Relaxed surfaces of Li2Si3TiAl2O12 (P21)

Miller indices refer to the conventional cell with roughly a = 7.6 Å, b = 9.2 Å, c = 7.6 Å, beta = 90.2°. A slab's termination, or an adsorbate's site, needn't be the most stable one. Unless it was free, the lattice is the bulk crystal's, which may come from another functional.

A (001) slab (8 Al, 8 Li, 48 O, 12 Si and 4 Ti atoms), relaxed in r2SCAN:
80
Lattice="7.6552 0 0 0 9.309 0 0 0 28.9954" pbc="T T F"
Li 2.479 3.164 7.091
O 0.976 6.847 7.151
O 4.305 3.321 7.277
O 6.141 5.412 7.529
Ti 2.642 7.294 7.517
O 3.636 5.868 7.555
Al 7.064 6.771 7.834
O 1.011 2.827 7.992
Si 4.762 4.67 7.957
O 6.559 8.225 8.492
O 2.885 8.367 8.826
Li 4.41 2.451 9.083
Si 1.087 2.283 9.461
O 4.706 4.41 9.55
O 5.081 0.668 9.771
O 0.063 1.007 9.766
O 2.62 1.751 9.786
Si 6.526 9.235 9.778
Al 3.404 0.243 10.061
O 0.75 3.432 10.604
O 6.681 8.256 11.074
Al 4.274 4.761 11.182
O 2.586 5.246 11.41
O 0.027 5.822 11.53
O 3.121 8.808 11.587
Si 1.111 4.592 11.668
O 5.054 6.241 11.725
Si 6.522 6.894 11.957
Li 3.231 6.957 12.103
O 4.666 3.369 12.153
Si 2.992 0.026 13.113
O 1.054 3.967 13.171
O 1.833 1.072 13.349
O 6.818 1.809 13.507
Ti 5.134 2.377 13.518
O 6.668 7.395 13.482
O 4.414 0.671 13.598
Al 0.791 2.349 13.816
O 2.812 7.899 13.883
Li 6.286 9.256 13.917
O 4.825 3.245 15.113
Li 1.351 4.601 15.078
Al 6.845 7.004 15.18
O 3.222 5.326 15.397
O 0.968 2.74 15.513
O 0.818 6.463 15.488
Ti 2.503 7.031 15.477
O 5.803 5.727 15.646
O 6.582 8.621 15.825
Si 4.644 4.68 15.882
O 2.971 8.023 16.843
Li 4.406 2.303 16.892
Si 1.114 2.24 17.039
O 2.582 1.586 17.271
Si 6.525 9.246 17.327
O 4.516 4.153 17.408
O 7.61 1.168 17.466
O 5.051 0.591 17.586
Al 3.363 0.106 17.813
O 0.955 3.602 17.921
O 6.887 8.086 18.391
Al 4.232 4.898 18.935
Si 1.11 4.58 19.217
O 2.555 5.323 19.225
O 7.573 5.662 19.229
O 5.017 6.405 19.21
O 2.931 9.065 19.445
Si 6.55 6.937 19.535
Li 3.226 7.106 19.912
O 4.751 3.713 20.169
O 1.078 3.57 20.504
Si 2.875 0.015 21.038
O 6.626 7.482 21.004
Al 0.573 2.117 21.162
O 4 1.213 21.441
O 1.496 0.758 21.466
Ti 4.994 2.639 21.478
O 3.331 7.976 21.718
O 6.66 2.193 21.844
Li 5.157 7.818 21.904

A (100) slab (8 Al, 8 Li, 48 O, 12 Si and 4 Ti atoms), relaxed in r2SCAN:
80
Lattice="7.6618 0 0 0 9.309 0 0 0 29.1885" pbc="T T F"
Li 1.559 8.15 7.34
O 5.522 5.826 7.366
O 7.26 8.489 7.37
O 2.905 4.6 7.539
Al 4.597 4.491 7.739
O 0.777 6.092 7.817
Ti 6.762 7.018 8.065
O 5.074 2.96 8.223
Si 1.489 4.754 8.163
O 2.973 8.539 8.331
O 0.823 3.616 8.965
Li 7.225 0.012 9.241
Si 2.822 0.037 9.667
O 1.349 0.785 9.734
Si 5.069 2.35 9.73
O 6.755 7.473 9.804
O 3.944 1.225 9.936
O 6.544 1.744 9.995
Al 0.548 2.269 10.087
O 4.741 3.649 10.692
O 2.919 8.38 11.006
Al 7.121 6.975 11.431
O 0.946 2.929 11.641
O 3.711 5.89 11.636
O 1.147 6.453 11.624
O 6.344 5.44 11.817
Si 4.868 4.765 11.883
Si 2.623 7.086 11.918
Li 0.513 4.734 12.264
O 6.727 8.262 12.487
Ti 0.882 2.28 13.313
O 4.668 4.019 13.309
O 6.946 1.424 13.531
O 2.717 7.567 13.473
Si 6.314 9.223 13.667
O 4.754 0.281 13.781
O 2.186 1.218 13.801
Li 5.099 2.197 13.883
O 0.795 3.951 14.097
Al 3.143 9.118 14.178
Al 4.491 4.463 15.01
O 6.839 8.605 15.091
Li 2.535 6.852 15.305
O 2.879 4.935 15.408
O 5.447 5.872 15.387
Si 1.319 4.569 15.521
O 4.917 2.913 15.716
O 0.687 6.078 15.657
Ti 6.752 6.935 15.875
O 2.966 8.674 15.88
O 0.907 3.607 16.702
Li 7.12 0.08 16.925
Si 2.766 0.111 17.305
Si 5.011 2.432 17.27
O 1.29 0.786 17.372
O 6.688 7.584 17.547
O 3.922 1.236 17.553
O 6.487 1.798 17.564
Al 0.512 2.32 17.758
O 4.714 3.725 18.182
O 2.893 8.304 18.496
Al 7.086 6.924 19.102
O 1.09 6.398 19.193
O 3.69 5.88 19.253
O 0.878 2.818 19.384
Si 4.812 4.691 19.521
O 6.285 5.44 19.454
Si 2.565 7.005 19.459
Li 0.409 4.667 19.947
O 6.811 8.27 20.223
O 4.661 3.885 20.857
Si 6.144 0.099 21.026
O 2.559 7.615 20.966
Ti 0.872 2.364 21.124
O 6.857 1.437 21.372
Al 3.037 9.145 21.449
O 4.728 9.254 21.649
O 2.112 1.172 21.822
Li 6.074 3.495 21.848
O 0.374 3.835 21.819

A (110) slab (8 Al, 8 Li, 48 O, 12 Si and 4 Ti atoms), relaxed in r2SCAN with the first 29 atoms held:
80
Lattice="7.6618 0 0 -0.0094 12.0523 0 0 0 26.3846" pbc="T T F"
O 6.361 2.54 11.091
Si 4.992 10.894 11.297
O 4.735 0.448 11.363
Si 4.878 2.059 11.548
O 6.797 7.18 11.636
Al 0.496 11.012 11.627
Li 0.559 2.161 11.778
O 6.473 10.54 11.857
O 2.959 7.619 12.127
O 3.891 10.125 12.221
O 1.272 9.637 12.393
O 0.884 0.399 12.527
Li 7.074 8.889 12.631
Li 2.507 5.85 12.788
Si 2.755 9.095 12.776
O 4.675 2.411 13.122
Ti 6.747 6.308 13.263
O 5.418 5.199 13.534
O 0.665 5.441 13.544
O 0.837 2.808 13.647
Al 4.475 3.857 14.109
O 2.863 4.459 14.091
Ti 0.887 1.044 14.188
O 6.75 7.814 14.216
Si 1.308 4.189 14.382
O 2.899 8.965 14.393
Li 5.126 1.421 14.73
O 6.969 0.6 14.985
O 2.216 0.563 15.225
Ti 6.59 1.578 7.499
O 0.121 0.196 7.647
O 1.49 9.981 7.713
O 5.096 1.035 8.208
O 7.091 3.004 8.296
Si 1.23 11.425 8.445
O 2.922 4.164 8.504
O 2.456 0.277 8.88
Li 4.986 8.928 9.016
O 7.005 7.972 9.106
Ti 0.943 8.852 9.077
Al 4.054 0.422 9.412
O 2.197 7.769 9.513
O 4.669 10.733 9.718
O 6.708 5.297 9.839
Al 7.227 3.652 9.924
O 4.794 7.245 9.911
O 0.684 10.72 9.882
Si 2.687 3.853 9.992
Si 6.337 6.808 10.112
O 3.695 2.474 10.506
O 1.189 3.339 10.491
Al 3.248 6.81 10.573
O 3.014 5.143 11.012
O 4.87 3.109 15.625
Al 7.113 8.411 15.829
O 6.966 10.135 15.803
O 0.887 4.084 15.9
O 4.837 11.834 15.923
Si 2.588 8.714 15.994
Si 6.427 11.608 16.175
O 1.123 8.087 16.256
Al 3.197 11.75 16.424
O 3.77 7.776 16.497
O 2.515 10.19 16.715
O 4.884 5.424 16.835
Si 5.064 3.856 17.066
O 6.296 7.609 17.105
Li 0.701 10.579 17.447
Si 4.828 6.97 17.492
Al 0.401 4.138 17.597
O 7.09 12.001 17.564
O 6.446 3.371 17.713
O 3.03 0.673 17.886
Si 2.69 2.185 18.042
O 3.827 3.258 18.013
Li 0.3 7.102 18.024
Li 7.15 1.634 18.252
O 1.212 2.612 18.254
O 0.714 5.506 18.471
O 4.474 7.012 19.008

A (011) slab (16 Al, 16 Li, 96 O, 24 Si and 8 Ti atoms), relaxed in r2SCAN with the first 58 atoms held:
160
Lattice="12.0566 0 0 -0.0119 15.3103 0 0 0 26.5315" pbc="T T F"
O 8.937 2.645 11.265
O 8.931 10.3 11.265
Si 0.474 1.132 11.475
Si 0.468 8.787 11.475
O 10.923 0.907 11.622
O 10.917 8.562 11.622
Si 9.312 1.132 11.722
Si 9.306 8.787 11.722
Al 0.402 4.252 11.934
Li 9.371 4.497 11.942
Al 0.396 11.907 11.934
Li 9.365 12.153 11.942
O 4.359 2.86 11.963
O 4.353 10.516 11.963
O 0.907 2.572 12.094
O 3.769 6.757 12.116
O 0.901 10.227 12.094
O 3.763 14.412 12.116
O 1.248 7.622 12.303
O 1.242 15.277 12.303
O 1.823 5.038 12.582
O 1.817 12.693 12.582
Li 5.516 6.308 12.775
Li 5.51 13.963 12.775
Li 2.573 3.186 12.879
O 11.066 4.622 12.876
Si 2.342 6.551 12.861
Li 2.567 10.841 12.879
O 11.06 12.277 12.876
Si 2.336 14.206 12.861
O 8.856 0.927 13.266
O 8.85 8.582 13.266
Si 5.108 3.01 13.412
O 5.87 4.455 13.428
Si 5.102 10.665 13.412
O 5.864 12.11 13.428
O 6.155 1.866 13.718
O 6.149 9.521 13.718
O 8.815 4.824 13.871
O 8.809 12.479 13.871
Al 7.391 0.805 14.242
O 6.728 6.85 14.192
Al 7.385 8.46 14.242
O 6.722 14.506 14.192
Si 10.382 4.676 14.327
Si 10.376 12.331 14.327
O 3.816 3.063 14.362
O 3.81 10.719 14.362
O 2.554 6.777 14.461
O 2.548 14.432 14.461
Ti 7.156 5.158 14.551
Ti 7.15 12.813 14.551
Li 9.838 1.378 14.852
Li 9.832 9.033 14.852
O 10.545 3.232 15.073
O 10.539 10.887 15.073
O 10.883 5.821 15.295
O 10.877 13.477 15.295
O 1.533 8.434 7.285
O 11.026 3.916 7.453
O 11.137 11.625 7.517
O 1.824 5.077 7.879
O 10.704 9.032 7.987
Si 10.161 10.466 7.98
Si 9.931 3.036 8.136
O 1.835 13.035 8.073
Al 0.245 8.272 8.316
Li 2.771 8.889 8.423
O 10.251 1.566 8.495
Ti 0.048 5.073 8.521
O 8.746 10.872 8.466
O 8.581 3.661 8.566
O 11.538 6.652 8.554
Ti 0.007 12.789 8.592
O 7.22 14.491 8.612
O 11.084 14.225 8.688
Si 3.094 12.468 8.815
Si 2.978 4.721 8.861
O 3.375 10.936 8.969
Li 2.292 1.307 9.088
O 3.229 3.163 9.061
O 6.336 6.563 9.294
O 4.107 13.412 9.494
Al 10.827 0.351 9.556
O 3.865 5.646 9.69
O 4.239 8.499 9.794
O 4.05 0.839 9.911
O 0.546 0.905 9.877
O 6.306 2.821 9.926
O 0.83 8.749 9.922
O 6.327 10.593 9.88
Al 7.974 11.124 10.019
Si 7.58 14.24 10.082
Ti 4.628 2.503 10.209
Al 7.841 3.588 10.152
O 0.123 4.443 10.207
Ti 4.673 10.149 10.192
O 0.11 12.216 10.238
Al 4.842 6.969 10.449
Si 7.374 6.682 10.514
O 8.971 0.002 10.577
O 8.189 12.785 10.575
Al 4.642 14.658 10.584
O 8.641 7.711 10.681
O 7.985 5.169 10.868
O 6.306 14.579 11.125
O 6.26 7.242 11.568
O 8.082 1.145 15.805
O 1.447 2.952 15.767
O 8.094 8.823 15.81
Al 3.142 3.253 15.945
O 11.416 8.524 15.893
Al 3.154 11.175 15.936
O 11.348 0.847 16.021
Si 2.671 6.325 16.01
O 1.486 10.764 15.972
Si 2.848 14.239 16.016
O 7.081 12.344 16.239
O 3.905 0.132 16.286
Ti 11.839 2.59 16.267
O 7.208 4.757 16.264
Al 11.698 6.923 16.321
Ti 11.835 10.281 16.323
O 3.393 4.946 16.377
O 3.464 12.814 16.355
Al 11.761 14.514 16.41
O 1.228 6.335 16.748
O 3.615 7.493 16.729
O 1.428 14.456 16.841
Si 4.583 8.673 17.018
O 4.115 10.136 17.037
Si 7.611 1.248 17.347
O 3.899 2.49 17.331
Si 7.624 8.894 17.332
O 6.067 8.318 17.39
O 6.053 0.943 17.569
Si 4.411 0.96 17.598
O 11.524 3.352 17.835
O 10.93 6.544 17.937
O 11.297 10.63 17.904
O 8.056 2.648 17.992
Al 7.216 4.253 17.978
Li 0.324 4.992 17.976
Al 7.098 11.996 17.984
O 10.927 14.266 17.981
O 8.467 0.048 18.134
Li 4.375 4.228 18.107
O 7.779 10.293 18.062
Si 9.387 14.094 18.139
Si 9.388 6.451 18.179
O 8.507 7.751 18.153
Li 9.769 3.344 18.406
Li 9.635 10.968 18.447
O 8.78 12.692 18.415
O 8.79 5.074 18.567
Li 2.101 14.927 18.599
O 3.825 0.187 18.867
O 5.867 4.574 18.865
O 5.935 12.574 19
Li 4.957 13.975 19.2

A (010) slab (16 Al, 16 Li, 96 O, 24 Si and 8 Ti atoms), relaxed in r2SCAN with the first 88 atoms held:
160
Lattice="7.6618 0 0 -0.0188 15.3103 0 0 0 33.3481" pbc="T T F"
O 6.806 4.44 11.632
O 2.968 5.097 11.605
O 6.797 12.095 11.632
O 2.959 12.752 11.605
O 2.917 0.047 12.004
O 6.765 1.85 12.035
O 2.908 7.703 12.004
O 6.755 9.506 12.035
O 2.765 2.632 12.624
O 2.756 10.287 12.624
O 6.759 6.835 12.781
O 6.75 14.49 12.781
Si 2.652 1.119 13.203
Si 2.642 8.774 13.203
Al 7.147 0.789 13.322
Ti 6.756 5.142 13.339
Al 7.137 8.444 13.322
Ti 6.747 12.797 13.339
Li 2.517 4.484 13.391
Li 2.507 12.139 13.391
O 1.17 0.912 13.832
O 1.16 8.567 13.832
O 0.674 4.808 14.187
O 0.665 12.464 14.187
O 3.752 0.894 14.384
O 5.427 4.647 14.368
O 3.743 8.549 14.384
O 5.418 12.302 14.368
O 6.371 1.071 14.87
O 6.361 8.726 14.87
O 2.872 4.608 15.293
O 2.863 12.263 15.293
Si 4.888 1.119 15.532
Si 4.878 8.774 15.532
Li 0.569 1.362 15.599
Li 0.559 9.017 15.599
Si 1.317 4.66 15.687
Si 1.308 12.315 15.687
Al 4.485 4.238 15.769
Al 4.475 11.894 15.769
O 4.684 2.558 16.26
O 0.846 3.216 16.287
O 4.675 10.213 16.26
O 0.837 10.871 16.287
O 0.888 5.805 16.689
O 4.735 7.608 16.659
O 0.878 13.46 16.689
O 4.726 15.263 16.659
O 4.887 5.024 17.278
O 4.878 12.679 17.278
O 0.893 0.82 17.436
O 0.884 8.476 17.436
Si 5.001 6.536 17.858
Si 4.992 14.192 17.858
Ti 0.896 2.513 17.993
Li 5.136 3.171 18.046
Al 0.506 6.866 17.976
Ti 0.887 10.168 17.993
Li 5.126 10.826 18.046
Al 0.496 14.521 17.976
O 6.483 6.743 18.487
O 6.473 14.399 18.487
O 6.978 2.847 18.842
O 6.969 10.502 18.842
O 2.225 3.009 19.023
O 3.9 6.761 19.038
O 2.216 10.664 19.023
O 3.891 14.417 19.038
O 1.282 6.584 19.525
O 1.272 14.24 19.525
O 4.78 3.048 19.948
O 4.771 10.703 19.948
Si 2.765 6.536 20.186
Si 2.755 14.192 20.186
Si 6.335 2.995 20.341
Li 7.084 6.294 20.253
Si 6.326 10.65 20.341
Li 7.074 13.949 20.253
Al 3.168 3.417 20.424
Al 3.159 11.072 20.424
O 6.806 4.44 20.941
O 2.968 5.097 20.914
O 6.797 12.095 20.941
O 2.959 12.752 20.914
O 2.917 0.047 21.313
O 6.765 1.85 21.344
O 2.908 7.703 21.313
O 6.755 9.506 21.344
O 1.034 9.092 7.877
O 0.851 12.54 7.906
O 5.163 5.627 7.955
O 0.864 0.468 8.134
O 4.831 8.42 8.223
O 4.675 12.221 8.159
Li 4.883 10.206 8.524
Ti 0.906 10.789 8.566
Al 0.529 14.059 8.641
Li 5.115 4.08 8.718
Si 5.325 7.018 8.71
Ti 0.925 2.096 8.796
Al 0.821 7.725 8.883
Si 5.018 13.455 8.984
O 6.46 14.105 9.178
O 6.945 7.094 9.252
O 7.036 10.542 9.537
O 7.092 2.719 9.552
O 2.023 6.828 9.714
O 2.257 2.676 9.756
O 2.13 10.737 9.808
O 3.927 14.34 9.773
O 1.264 14.253 10.248
O 4.652 6.67 10.295
O 4.814 3.14 10.533
O 4.782 10.701 10.664
Li 6.445 6.417 10.937
Si 3.136 6.579 10.859
Si 2.733 14.172 10.912
Si 6.346 2.999 11.019
Si 6.344 10.634 10.992
Li 7.167 13.949 11.007
Al 3.19 3.41 11.108
Al 3.175 11.054 11.119
O 2.616 10.287 21.874
O 2.935 2.634 21.98
O 7.161 14.467 22.065
O 6.621 6.802 22.276
Si 2.684 1.136 22.517
Si 2.538 8.797 22.451
Al 7.257 0.82 22.644
Ti 6.744 12.845 22.607
Li 3.319 13.566 22.614
Li 2.52 4.516 22.74
Ti 6.804 5.045 22.722
Al 7.112 8.43 22.667
O 1.133 8.445 23.121
O 1.23 1.069 23.183
O 5.059 12.872 23.179
O 0.768 4.812 23.394
O 3.805 0.537 23.527
O 5.582 4.177 23.743
O 3.683 8.849 23.69
O 0.199 12.065 23.847
O 6.262 9.124 24.073
O 6.395 0.843 24.162
Si 4.847 9.721 24.321
O 2.658 12.718 24.398
Si 1.551 11.572 24.531
O 2.939 4.362 24.648
Si 4.897 0.579 24.753
Al 4.381 3.504 24.771
Al 4.383 12.812 24.814
Li 0.144 2.07 25.149
Si 1.358 4.841 25.065
O 4.708 11.06 25.132
Li 1.367 8.143 25.17
O 1.69 10.258 25.299
O 4.544 1.966 25.535
O 1.325 6.359 25.479
O 4.762 14.408 25.45
O 0.608 3.646 25.762

A (112) slab (16 Al, 16 Li, 96 O, 24 Si and 8 Ti atoms), relaxed in r2SCAN with the first 59 atoms held:
160
Lattice="12.0523 0 0 -2.3218 14.0966 0 0 0 27.5786" pbc="T T F"
Li 8.037 3.97 11.489
Ti 10.617 3.261 11.556
O 1.635 6.868 11.687
O -0.385 11.716 11.809
Al 5.915 5.404 11.852
Li 2.713 5.307 11.982
O 9.175 8.28 12.033
O 5.279 9.585 11.961
O 9.292 12.891 12.044
O 9.112 2.464 12.078
O 0.773 9.353 12.158
Si -1.153 13.09 12.23
Si 7.681 12.815 12.266
Si 5.337 0.689 12.716
O 4.274 1.935 12.676
O 4.476 4.855 12.66
Si 1.019 7.876 12.8
O 6.839 1.13 12.941
O 7.291 5.183 12.92
O -0.566 3.885 13.034
O 7.329 11.383 12.952
O 2.067 3.891 13.232
Al 8.507 1.339 13.259
O -0.39 7.267 13.332
Al 5.883 10.448 13.323
O 7.202 14.006 13.261
Al 9.999 7.782 13.479
Ti 3.831 3.463 13.568
O 4.542 11.444 13.801
O -0.798 13.427 13.777
O 2.561 13.787 13.927
Si 0.687 3.532 14.028
O 2.074 7.991 14.036
Li 11.079 5.523 14.168
O 9.31 6.323 14.188
Li 8.319 10.28 14.206
Si 7.833 5.668 14.372
O 0.733 2.022 14.496
O 9.867 9.153 14.512
O 6.55 9.354 14.512
Li 0.853 13.104 14.702
Ti 3.433 12.395 14.77
O 8.825 1.905 14.9
O 6.805 6.753 15.023
Al 1.053 0.441 15.066
Li 9.903 0.344 15.196
O 4.313 3.317 15.247
O 0.417 4.622 15.175
O 4.43 7.928 15.258
O 1.928 11.598 15.292
O 7.963 4.39 15.372
Si 6.037 8.127 15.444
Si 2.819 7.851 15.48
Si 10.205 9.823 15.93
O 9.142 11.068 15.889
O 9.344 13.989 15.874
Si 8.209 2.913 16.014
O 2.428 0.22 16.133
O -0.346 10.264 16.155
O 4.344 7.789 6.927
Li 10.296 3.461 7.262
Li 1.235 7.911 7.407
O -0.328 8.842 7.353
O 9.193 2.05 7.524
O 1.799 3.788 7.879
O -0.748 11.742 7.868
O 9.766 4.99 8.037
Li 8.008 5.906 8.067
Si 7.951 1.833 8.386
O 5.816 5.64 8.439
Ti 4.226 7.134 8.402
Al -0.869 10.046 8.442
O 6.832 2.976 8.477
O 6.618 12.163 8.517
Si -0.194 13.012 8.58
O 1.121 0.111 8.744
O 2.353 7.086 8.698
Li 7.688 10.731 8.76
O 4.317 3.54 8.972
Si 5.791 4.154 9.087
O 1.295 13.12 9.111
O 7.722 0.501 9.221
Si 2.684 3.64 9.186
O 9.573 9.811 9.216
Si 10.253 5.675 9.38
O 9.132 6.899 9.517
O -0.286 6.152 9.62
Si 5.812 12.967 9.581
O 4.579 8.583 9.665
O 0.229 10.117 9.775
O 4.32 12.344 9.902
O 2.385 2.268 9.999
Al 1.419 6.315 9.961
Al 0.986 1.264 10.078
O 7.112 9.017 10.118
O 2.387 4.858 10.237
Al 2.651 12.75 10.236
Ti 8.86 8.528 10.278
Li 3.916 10.373 10.522
O 11.609 2.147 10.58
O 6.347 4.252 10.621
O 9.865 4.657 10.675
Si 5.705 8.511 10.816
Li 3.406 1.141 11.02
O 6.744 13.047 10.963
O 2.177 11.295 11.093
Si 0.696 10.632 11.182
O 4.98 0.024 11.305
O 1.649 0.241 11.365
O 5.831 7.037 11.41
O 2.468 6.427 16.21
Al 1.359 10.408 16.398
O 4.175 12.739 16.422
Al 0.974 5.552 16.481
O 2.303 8.974 16.54
O 6.767 13.136 16.647
Al 5.074 2.71 16.717
Ti 8.55 12.618 16.698
O 6.915 2.274 16.845
O -0.346 6.629 16.83
O 6.443 8.528 16.998
O 9.395 3.274 17.082
O 4.456 1.151 17.432
O 9.872 9.166 17.421
Si 5.423 12.691 17.486
Si 2.894 0.707 17.577
Li 3.384 5.293 17.644
Li 3.105 13.64 17.711
O 1.458 4.439 17.776
O 4.915 4.031 17.865
Li 8.201 8.083 17.951
O 1.451 11.195 18.012
Ti -1.005 7.662 18.104
O 5.606 11.235 18.13
O 2.09 1.919 18.228
O 11.631 2.435 18.244
Li 2 8.035 18.295
O 9.016 12.27 18.335
Al 6.27 9.63 18.418
Si 10.062 2.777 18.498
O 7.343 4.986 18.48
O 4.839 13.879 18.487
Al 7.425 1.519 18.637
Si 1.033 3.105 18.578
Si 0.175 11.879 18.6
O 0.341 13.472 18.597
Al 9.375 10.577 18.663
O 9.486 6.869 18.805
Al 8.956 5.271 18.854
O 9.128 1.568 18.955
Si 6.04 4.198 19.046
O 3.31 6.803 18.953
O 7.924 9.744 19.014
O 0.277 8.176 19.067
O -1.001 11.058 19.216
O 6.477 2.699 19.515
O 9.987 4.073 19.462
O 5.456 8.509 19.561
Ti 4.676 6.963 19.918
O 5.427 5.276 20.128

A (011) slab (8 Al, 8 Li, 48 O, 12 Si and 4 Ti atoms), relaxed in r2SCAN with the first 29 atoms held:
80
Lattice="7.6552 0 0 0.0094 12.0566 0 0 0 26.385" pbc="T T F"
O 5.018 1.751 11.118
Si 6.533 5.344 11.328
O 6.757 3.736 11.476
Si 6.53 2.125 11.575
Li 3.165 2.187 11.796
Al 3.413 5.274 11.788
O 4.808 9.23 11.817
O 5.094 5.778 11.947
O 0.91 8.644 11.969
O 0.044 6.123 12.157
O 2.628 6.696 12.435
Li 1.361 10.389 12.629
O 3.042 3.882 12.73
Si 1.115 7.216 12.714
Li 4.481 7.445 12.733
O 6.736 1.669 13.119
Si 4.659 9.979 13.266
O 3.215 10.743 13.282
O 5.804 11.025 13.572
O 2.838 1.632 13.724
O 0.819 11.602 14.046
Al 6.856 0.204 14.096
Si 2.987 3.198 14.181
O 4.604 8.687 14.216
O 0.889 7.428 14.314
Ti 2.512 12.029 14.404
Li 6.285 2.652 14.706
O 4.431 3.36 14.927
O 1.842 3.699 15.148
O 3.855 3.987 7.346
Si 4.745 2.84 7.956
O 2.267 6.652 7.96
O 6.233 3.144 8.24
O 0.935 0.147 8.435
O 4.15 1.471 8.352
Ti 2.611 4.872 8.47
Si 2.834 8.047 8.493
O 1.214 3.862 8.665
O 4.387 8.083 8.921
Li 6.307 7.134 8.962
Al 7.367 3.629 9.44
O 1.949 8.983 9.375
O 6.779 5.403 9.728
O 6.791 8.885 9.735
O 4.772 11.158 9.739
Si 1.061 0.392 9.944
Al 4.119 0.704 9.935
O 3.302 4.93 10.076
Ti 5.121 9.48 10.054
O 7.65 1.786 10.412
Al 0.639 9.47 10.426
O 2.508 0.928 10.561
O 0.665 11.154 10.915
O 4.57 6.309 15.534
O 6.547 0.972 15.616
Al 4.285 8.012 15.792
O 6.766 4.203 15.853
Si 1.184 7.612 15.933
O 2.946 0.033 16.091
Ti 5.006 4.696 16.121
Al 0.749 4.508 16.225
O 2.613 8.293 16.239
O 7.618 8.504 16.439
O 1.263 6.115 16.607
Si 6.459 0.382 17.128
O 5.115 8.77 17.095
O 6.709 10.87 17.111
Si 6.626 9.248 17.541
O 4.238 4.371 17.666
Al 3.496 0.068 17.806
O 5.096 0.885 17.812
O 1.113 3.696 17.803
O 0.044 1.187 17.926
Li 2.623 5.31 17.913
Si 1.267 2.151 18.02
Li 3.447 9.195 18.06
Li 4.377 2.617 18.295
O 2.679 1.621 18.39
O 3.218 10.773 18.704
O 7.006 8.948 19.024

A (211) slab (16 Al, 16 Li, 96 O, 24 Si and 8 Ti atoms), relaxed in r2SCAN with the first 59 atoms held:
160
Lattice="12.0566 0 0 2.3126 14.0982 0 0 0 27.4508" pbc="T T F"
O 3.884 6.229 11.51
Al 4.452 10.421 11.531
Si 7.594 9.957 11.623
O 8.856 13.676 11.61
Ti 9.582 2.846 11.816
O 3.701 8.91 11.818
O 1.634 7.173 11.881
O 13.31 12.346 11.893
O 10.745 6.601 11.95
Ti 12.031 7.925 11.97
O 6.141 10.591 11.976
Li 7.526 1.155 12.094
Al 5.079 0.332 12.244
O 1.755 3.801 12.293
Si 3.2 7.476 12.253
O 9.234 4.504 12.491
O 3.775 11.719 12.516
Li 7.448 5.45 12.716
O 5.782 4.457 12.805
O 5.781 1.814 12.867
O 9.15 1.631 13.047
O 8.285 9.432 12.997
Si 2.348 12.232 13.094
Si 9.983 5.802 13.154
O 11.981 9.067 13.299
Li 5.522 12.028 13.252
O 8.691 6.628 13.626
O 6.734 13.513 13.567
Si 5.349 3.155 13.676
Si 2.13 3.362 13.811
O 2.56 13.698 13.774
O 3.741 3.156 13.945
O 3.364 7.317 13.871
O 1.374 1.968 14.185
Al 8.034 8.128 14.156
O 13.885 11.175 14.213
O 11.03 5.437 14.281
Li 9.377 10.345 14.318
O 6.353 7.77 14.41
Al 12.464 10.205 14.52
Al 9.327 1.291 14.743
O 11.072 11.197 14.722
Si 0.412 0.827 14.835
O 1.674 4.546 14.823
Ti 4.713 7.814 15.029
O 10.888 13.878 15.03
O 6.129 3.216 15.105
O 8.821 12.141 15.093
O 11.016 1.461 15.188
O 5.876 11.569 15.162
Ti 7.162 12.893 15.182
Li 2.656 6.123 15.307
Al 12.266 5.3 15.456
O 8.943 8.768 15.505
Si 10.388 12.443 15.465
O 8.65 2.589 15.729
O 4.365 9.472 15.704
Li 2.579 10.418 15.929
O 12.969 9.425 16.017
Li 3.754 10.001 6.555
O 2.837 8.467 6.713
O 4.16 11.66 7.174
O 11.212 0.212 7.627
Si 1.685 8.069 7.636
Li 2.999 13.366 7.584
O 12.502 8.991 7.893
O 2.579 4.27 8.015
O 11.632 5.166 8.107
O 8.393 1.399 8.325
O 6.979 11.305 8.276
Li 6.834 0.313 8.362
O 1.649 6.674 8.397
O 6.341 3.077 8.522
Si 1.213 5.083 8.526
Al 9.918 0.516 8.58
Ti 4.343 3.479 8.636
O 8.966 3.995 8.558
O 6.491 7.174 8.606
Ti 5.185 11.803 8.559
Al 9.987 5.35 8.699
O 9.899 9.988 8.713
O 3.846 1.792 8.842
Al 8.57 11.071 8.798
Si 7.899 2.848 8.961
O 4.841 13.626 8.969
Al 11.62 9.904 9.086
O 9.317 12.695 9.174
O 9.069 6.655 9.446
O 12.481 11.347 9.514
Si 2.911 0.83 9.837
Si 7.437 7.103 9.817
Li 9.696 8.407 9.9
O 4.43 10.83 9.861
O 1.062 4.6 10.052
O 4.518 4.118 10.226
O 12.052 13.926 10.165
O 1.645 1.685 10.309
O 11.563 8.796 10.493
O 8.158 2.603 10.615
O 7.739 8.66 10.599
Si 12.255 12.415 10.68
O 8.434 11.126 10.837
Si 9.431 12.462 10.776
Al 0.887 3.089 10.915
O 6.854 6.123 11.041
O 3.843 0.424 11.097
O 11.241 2.808 11.252
Li 2.219 5.338 11.26
Al 5.324 5.279 11.271
O 10.822 12.002 11.409
O 1.193 0.293 16.166
Si 7.279 3.247 16.209
O 12.966 6.752 16.206
O 4.385 6.617 16.386
Si 5.063 10.759 16.377
O 7.435 4.839 16.53
Li 2.863 0.755 16.624
Li 10.41 2.757 16.563
Si 12.459 8.172 16.848
O 3.745 11.597 16.823
O 7.114 13.941 16.761
O 11.69 4.37 16.892
Si 9.277 8.449 17.063
O 10.682 12.552 17.101
O 3.861 2.229 17.15
O 10.901 8.199 17.193
O 6.068 10.24 17.448
O 6.719 2.386 17.472
Al 3.343 13.177 17.456
O 8.653 7.001 17.569
Al 5.37 1.404 17.653
Si 7.862 5.609 17.888
Si 3.176 3.371 17.96
Al 4.806 6.171 18.025
O 8.843 9.729 17.957
O 13.744 13.357 17.994
Ti 11.984 13.891 18.094
O 9.691 1.814 18.151
O 4.999 13.466 18.239
O 4.025 4.607 18.297
O 13.327 8.272 18.283
Li 9.576 11.568 18.263
O 1.704 3.13 18.418
Si 6.599 13.342 18.453
Ti 12.258 4.28 18.564
O 6.458 6.11 18.623
O 8.743 4.481 18.68
Al 7.239 10.186 18.732
Si 2.064 7.03 18.838
O 7.436 12.026 18.774
O 3.609 7.097 19.012
O 4.95 0.567 19.113
O 1.168 5.794 19.216
Si 9.383 3.027 19.268
O 10.98 3.609 19.534
O 11.386 13.552 19.615
Li 6.765 7.546 20.031
O 6.905 9.228 20.043
O 8.683 2.515 20.555
Li 8.494 0.78 20.774
